Relaxed structures: Im-3m Li(110) on Pm-3m YPd3(110)

11 cells of Li(110) on 4 of YPd3(110), with [1-13] along [1-10]; the film is strained by +0.2% and +0.2% in the plane and −0.1% along its normal. The learned potential PET-MAD placed the film on the substrate, for up to three pairs of terminations. DFT then relaxed up to 6 Å on each side of the interface, with the rest of the substrate held and the rest of the film rigid, and the same atoms of each slab alone.

The interface (Li55Pd48Y16), relaxed in r2SCAN+rVV10:
119
Lattice="0 5.7742 0 -16.3319 0 0 0 0 34.56" pbc="T T F"
Y -12.248 0.006 6.723
Y -8.165 0.006 6.723
Y -4.082 0.006 6.723
Y 0.001 0.006 6.723
Pd -12.248 2.888 6.78
Pd -8.165 2.888 6.78
Pd -4.082 2.888 6.78
Pd 0.001 2.888 6.78
Pd -14.29 1.43 8.039
Pd -10.207 1.43 8.039
Pd -6.124 1.43 8.039
Pd -2.042 1.43 8.039
Pd -14.289 4.348 8.039
Pd -10.206 4.348 8.039
Pd -6.123 4.348 8.039
Pd -2.04 4.348 8.039
Pd -12.247 0.004 9.502
Pd -8.164 0.004 9.502
Pd -4.082 0.004 9.502
Pd 0.001 0.004 9.502
Y -12.251 2.89 9.56
Y -8.168 2.89 9.56
Y -4.085 2.89 9.56
Y -0.002 2.89 9.56
Pd -14.29 1.442 10.98
Pd -10.207 1.442 10.98
Pd -6.124 1.442 10.98
Pd -2.041 1.442 10.98
Pd -14.291 4.334 10.979
Pd -10.208 4.334 10.979
Pd -6.125 4.334 10.979
Pd -2.042 4.334 10.979
Y -12.249 0.008 12.408
Y -8.164 0.007 12.408
Pd -16.329 2.887 12.413
Pd -12.25 2.891 12.429
Pd -8.163 2.89 12.417
Pd -4.085 2.885 12.431
Y -16.33 5.77 12.405
Y -4.085 5.768 12.409
Pd -2.049 1.436 13.825
Pd -10.215 4.341 13.827
Pd -14.283 1.448 13.858
Pd -6.115 1.444 13.862
Pd -10.215 1.452 13.874
Pd -14.28 4.332 13.861
Pd -6.118 4.327 13.86
Pd -2.049 4.324 13.873
Y -0.001 2.87 15.247
Pd -12.253 0.041 15.29
Pd -8.167 0.032 15.268
Y -12.243 2.912 15.315
Y -8.172 2.908 15.261
Y -4.072 2.861 15.323
Pd -16.329 5.744 15.263
Pd -4.083 5.735 15.29
Pd -2.02 1.279 16.602
Pd -10.207 4.49 16.607
Pd -6.138 1.349 16.713
Pd -14.313 1.395 16.717
Pd -14.31 4.438 16.72
Pd -6.146 4.378 16.713
Pd -10.168 1.549 16.793
Pd -2.002 4.223 16.789
Li -0.198 5.738 17.746
Li -8.382 5.763 17.743
Li -12.019 0.125 17.765
Li -3.84 5.678 17.762
Li -15.908 2.908 18.212
Li -7.716 2.825 18.258
Li -13.041 2.975 18.328
Li -4.878 2.844 18.378
Li -2.195 2.366 18.732
Li -10.384 3.397 18.745
Li -6.122 5.722 18.914
Li -14.283 0.108 19.007
Li -10.045 1.078 20.036
Li -2 4.69 20.038
Li -0.221 1.183 20.724
Li -15.203 3.963 20.743
Li -3.837 1.183 20.807
Li -6.948 1.634 20.847
Li -13.117 1.859 20.842
Li -8.342 4.484 20.754
Li -11.977 4.729 20.782
Li -5.108 4.14 20.905
Li -9.051 0.466 23.143
Li -12.02 0.991 23.143
Li -14.989 1.516 23.143
Li -1.627 2.041 23.143
Li -4.596 2.566 23.143
Li -7.566 3.091 23.143
Li -10.535 3.616 23.143
Li -13.505 4.141 23.143
Li -0.142 4.666 23.143
Li -3.112 5.191 23.143
Li -6.081 5.716 23.143
Li -0.884 0.469 25.558
Li -3.853 0.994 25.558
Li -6.823 1.518 25.558
Li -9.792 2.043 25.558
Li -12.762 2.568 25.558
Li -15.731 3.093 25.558
Li -2.369 3.618 25.558
Li -5.338 4.143 25.558
Li -8.308 4.668 25.558
Li -11.277 5.193 25.558
Li -14.246 5.718 25.558
Li -9.049 0.471 27.919
Li -12.019 0.996 27.919
Li -14.988 1.52 27.919
Li -1.626 2.045 27.919
Li -4.595 2.57 27.919
Li -7.565 3.095 27.919
Li -10.534 3.62 27.919
Li -13.504 4.145 27.919
Li -0.141 4.67 27.919
Li -3.11 5.195 27.919
Li -6.08 5.72 27.919

The strained slab of Im-3m Li(110) alone (Li55), relaxed in r2SCAN+rVV10:
55
Lattice="0 5.7742 0 -16.3319 0 0 0 0 23.04" pbc="T T F"
Li -9.053 0.467 6.748
Li -12.022 0.992 6.748
Li -14.992 1.517 6.748
Li -1.629 2.042 6.748
Li -4.598 2.567 6.748
Li -7.568 3.092 6.748
Li -10.537 3.617 6.748
Li -13.507 4.142 6.748
Li -0.144 4.667 6.748
Li -3.114 5.191 6.748
Li -6.083 5.716 6.748
Li -0.886 0.466 9.107
Li -3.855 0.991 9.107
Li -6.825 1.515 9.107
Li -9.794 2.04 9.107
Li -12.764 2.565 9.107
Li -15.733 3.09 9.107
Li -2.371 3.615 9.107
Li -5.34 4.14 9.107
Li -8.309 4.665 9.107
Li -11.279 5.19 9.107
Li -14.248 5.715 9.107
Li -9.053 0.462 11.517
Li -12.023 0.987 11.517
Li -14.992 1.512 11.517
Li -1.63 2.037 11.517
Li -4.599 2.562 11.517
Li -7.569 3.087 11.517
Li -10.538 3.612 11.517
Li -13.507 4.137 11.517
Li -0.145 4.662 11.517
Li -3.114 5.187 11.517
Li -6.084 5.712 11.517
Li -0.887 0.465 13.931
Li -3.856 0.99 13.931
Li -6.825 1.514 13.931
Li -9.795 2.039 13.931
Li -12.764 2.564 13.931
Li -15.734 3.089 13.931
Li -2.371 3.614 13.931
Li -5.341 4.139 13.931
Li -8.31 4.664 13.931
Li -11.28 5.189 13.931
Li -14.249 5.714 13.931
Li -9.052 0.467 16.292
Li -12.021 0.992 16.292
Li -14.991 1.516 16.292
Li -1.628 2.041 16.292
Li -4.598 2.566 16.292
Li -7.567 3.091 16.292
Li -10.537 3.616 16.292
Li -13.506 4.141 16.292
Li -0.144 4.666 16.292
Li -3.113 5.191 16.292
Li -6.082 5.716 16.292

The interface (Li55Pd48Y16), relaxed in r2SCAN+rVV10:
119
Lattice="0 5.7742 0 -16.3319 0 0 0 0 34.56" pbc="T T F"
Pd -14.29 1.083 6.516
Pd -10.207 1.083 6.516
Pd -6.125 1.083 6.516
Pd -2.042 1.083 6.516
Y -12.248 2.859 7.613
Y -8.165 2.859 7.613
Y -4.082 2.859 7.613
Y 0.001 2.859 7.613
Pd -12.248 5.712 7.85
Pd -8.165 5.712 7.85
Pd -4.082 5.712 7.85
Pd 0.001 5.712 7.85
Pd -14.291 4.304 9.114
Pd -10.208 4.304 9.114
Pd -6.125 4.304 9.114
Pd -2.042 4.304 9.114
Pd -14.29 1.471 9.183
Pd -10.207 1.471 9.183
Pd -6.124 1.471 9.183
Pd -2.041 1.471 9.183
Y -12.248 0.005 10.619
Y -8.165 0.005 10.619
Y -4.083 0.005 10.619
Y 0 0.005 10.619
Pd -12.249 2.91 10.553
Pd -8.166 2.91 10.553
Pd -4.083 2.91 10.553
Pd 0 2.91 10.553
Pd -14.29 1.444 12.027
Pd -10.207 1.444 12.027
Pd -6.125 1.444 12.027
Pd -2.042 1.444 12.027
Pd -14.29 4.331 12.027
Pd -10.207 4.331 12.027
Pd -6.125 4.331 12.027
Pd -2.042 4.331 12.027
Y -12.246 2.892 13.438
Y -8.166 2.892 13.442
Y -4.087 2.89 13.448
Y -0.002 2.892 13.441
Pd -12.248 0.007 13.471
Pd -8.166 0.01 13.477
Pd -4.084 0.007 13.467
Pd -0.002 0.006 13.469
Pd -14.291 1.461 14.922
Pd -10.203 1.465 14.935
Pd -6.129 1.471 14.944
Pd -2.047 1.463 14.929
Pd -14.29 4.326 14.941
Pd -10.203 4.333 14.937
Pd -6.128 4.335 14.927
Pd -2.047 4.324 14.937
Y -16.33 5.762 16.23
Y -12.254 5.77 16.239
Y -4.087 5.769 16.232
Y -8.163 0.002 16.263
Pd -12.245 2.901 16.346
Pd -8.155 2.908 16.36
Pd -4.109 2.899 16.384
Pd -0.002 2.897 16.362
Li -14.298 1.9 17.664
Li -10.2 1.886 17.71
Li -2.044 1.928 17.68
Li -6.132 1.856 17.841
Pd -6.12 4.558 17.84
Pd -14.287 4.55 17.891
Pd -10.245 4.564 17.861
Pd -2.02 4.564 17.865
Li -12.232 3.229 18.779
Li -16.307 3.295 18.83
Li -8.179 3.438 18.758
Li -4.083 3.455 18.819
Li -12.366 0.165 19.239
Li -0.036 0.237 19.187
Li -3.935 0.413 19.2
Li -8.324 0.323 19.377
Li -10.097 4.341 20.66
Li -6.046 5.059 20.686
Li -2.396 4.665 20.777
Li -14.403 1.399 20.917
Li -10.73 1.534 20.928
Li -1.569 1.81 20.963
Li -13.168 4.089 21.09
Li -4.627 2.227 21.236
Li -7.534 2.452 21.184
Li -15.882 4.367 21.25
Li -0.49 0.224 23.425
Li -3.46 0.749 23.425
Li -6.429 1.274 23.425
Li -9.399 1.798 23.425
Li -12.368 2.323 23.425
Li -15.338 2.848 23.425
Li -1.975 3.373 23.425
Li -4.945 3.898 23.425
Li -7.914 4.423 23.425
Li -10.883 4.948 23.425
Li -13.853 5.473 23.425
Li -8.656 0.226 25.84
Li -11.625 0.751 25.84
Li -14.595 1.276 25.84
Li -1.232 1.801 25.84
Li -4.202 2.326 25.84
Li -7.171 2.851 25.84
Li -10.14 3.376 25.84
Li -13.11 3.901 25.84
Li -16.079 4.425 25.84
Li -2.717 4.95 25.84
Li -5.686 5.475 25.84
Li -0.489 0.228 28.201
Li -3.459 0.753 28.201
Li -6.428 1.278 28.201
Li -9.397 1.803 28.201
Li -12.367 2.328 28.201
Li -15.336 2.853 28.201
Li -1.974 3.378 28.201
Li -4.943 3.903 28.201
Li -7.913 4.427 28.201
Li -10.882 4.952 28.201
Li -13.852 5.477 28.201

The interface (Li55Pd48Y16), relaxed in r2SCAN+rVV10:
119
Lattice="0 5.7742 0 -16.3319 0 0 0 0 34.56" pbc="T T F"
Pd -14.288 1.4 6.636
Pd -10.205 1.4 6.636
Pd -6.122 1.4 6.636
Pd -2.039 1.4 6.636
Pd -14.29 4.382 6.638
Pd -10.207 4.382 6.638
Pd -6.124 4.382 6.638
Pd -2.041 4.382 6.638
Pd -16.329 0.005 7.942
Pd -12.246 0.005 7.942
Pd -8.163 0.005 7.942
Pd -4.08 0.005 7.942
Y -12.247 2.891 7.892
Y -8.165 2.891 7.892
Y -4.082 2.891 7.892
Y 0.001 2.891 7.892
Pd -14.29 1.462 9.396
Pd -10.207 1.462 9.396
Pd -6.124 1.462 9.396
Pd -2.041 1.462 9.396
Pd -14.29 4.317 9.396
Pd -10.207 4.317 9.396
Pd -6.124 4.317 9.396
Pd -2.041 4.317 9.396
Y -12.248 0.002 10.771
Y -8.165 0.002 10.771
Y -4.082 0.002 10.771
Y 0.001 0.002 10.771
Pd -12.249 2.89 10.817
Pd -8.166 2.89 10.817
Pd -4.083 2.89 10.817
Pd 0 2.89 10.817
Pd -14.298 1.45 12.227
Pd -10.191 1.448 12.249
Pd -6.12 1.444 12.262
Pd -2.058 1.438 12.257
Pd -14.299 4.337 12.252
Pd -10.191 4.341 12.25
Pd -6.117 4.336 12.26
Pd -2.06 4.335 12.258
Pd -12.233 0.009 13.648
Y -12.232 2.898 13.639
Pd -8.139 0.012 13.698
Y -8.142 2.901 13.66
Y -4.095 2.879 13.7
Y -0.036 2.889 13.656
Pd -4.106 5.774 13.697
Pd -0.028 5.764 13.69
Pd -14.318 1.419 15.038
Pd -10.174 1.459 15.149
Pd -14.291 4.334 15.122
Pd -10.182 4.368 15.143
Pd -6.14 1.449 15.237
Pd -2.057 1.405 15.176
Pd -6.117 4.327 15.219
Pd -2.072 4.344 15.178
Y -12.289 0.096 16.354
Y -16.28 5.746 16.47
Y -8.195 5.732 16.471
Y -4.088 5.773 16.452
Pd -8.167 2.893 16.616
Pd -0.238 2.866 16.621
Pd -12.038 2.975 16.582
Pd -4.049 2.854 16.694
Li -14.295 2.73 17.141
Li -10.111 1.808 17.936
Li -2.112 1.583 18.049
Li -5.926 4.022 17.99
Li -6.229 1.618 18.055
Li -2.058 4.021 18.078
Li -10.679 4.345 18.325
Li -14.034 4.826 18.703
Li -12.579 2.098 19.023
Li -15.889 2.163 19.034
Li -8.261 3.493 19.09
Li -4.163 2.308 19.867
Li -8.707 0.4 20.333
Li -0.175 4.563 20.467
Li -3.136 4.953 20.563
Li -5.913 5.518 20.598
Li -11.628 0.173 20.715
Li -14.546 0.931 21.043
Li -1.459 1.668 20.975
Li -10.383 3.06 20.983
Li -6.797 2.709 21.084
Li -13.476 3.66 21.105
Li -0.562 0.037 23.244
Li -3.531 0.562 23.244
Li -6.501 1.087 23.244
Li -9.47 1.612 23.244
Li -12.44 2.137 23.244
Li -15.409 2.662 23.244
Li -2.047 3.187 23.244
Li -5.016 3.712 23.244
Li -7.986 4.237 23.244
Li -10.955 4.762 23.244
Li -13.924 5.287 23.244
Li -8.727 0.04 25.658
Li -11.697 0.565 25.658
Li -14.666 1.09 25.658
Li -1.304 1.615 25.658
Li -4.273 2.139 25.658
Li -7.243 2.664 25.658
Li -10.212 3.189 25.658
Li -13.181 3.714 25.658
Li -16.151 4.239 25.658
Li -2.788 4.764 25.658
Li -5.758 5.289 25.658
Li -0.561 0.042 28.019
Li -3.53 0.567 28.019
Li -6.499 1.092 28.019
Li -9.469 1.617 28.019
Li -12.438 2.142 28.019
Li -15.408 2.667 28.019
Li -2.045 3.191 28.019
Li -5.015 3.716 28.019
Li -7.984 4.241 28.019
Li -10.954 4.766 28.019
Li -13.923 5.291 28.019
